Relaxed surfaces of Mn2FeSbO6 (R3)

Miller indices refer to the conventional cell with roughly a = 5.2 Å, c = 14.3 Å. A slab's termination, or an adsorbate's site, needn't be the most stable one. Unless it was free, the lattice is the bulk crystal's, which may come from another functional.

A (0001) slab (3 Fe, 6 Mn, 18 O and 3 Sb atoms, net moment 15 μB), relaxed in r2SCAN+U with the first 10 atoms held:
30
Lattice="5.2481 0 0 -2.6241 4.545 0 0 0 27.7881" pbc="T T F"
Mn 0 3.03 11.921
O 1.564 0.077 12.809
O 4.399 1.316 12.809
O 1.909 3.152 12.809
Fe 2.624 1.515 13.668
Sb 0 0 14.096
O 3.534 0.191 15.053
O 1.022 1.389 15.053
O 3.315 2.965 15.053
Mn 0 3.03 15.867
Mn 0 0 7.633
O 1.919 0.069 8.025
O 4.229 1.627 8.025
O 1.724 2.849 8.025
Fe 0 3.03 8.949
Sb 2.624 1.515 9.212
O 0.924 1.676 10.241
O -1.634 2.906 10.241
O 0.71 4.507 10.241
Mn 0 0 11.114
Mn 2.624 1.515 16.71
O -0.718 1.61 17.606
O 1.588 3.118 17.606
O -0.87 4.362 17.606
Fe 0 0 18.62
Sb 0 3.03 18.842
O 0.695 1.501 19.847
O -1.671 3.193 19.847
O 0.977 4.396 19.847
Mn 2.624 1.515 20.25
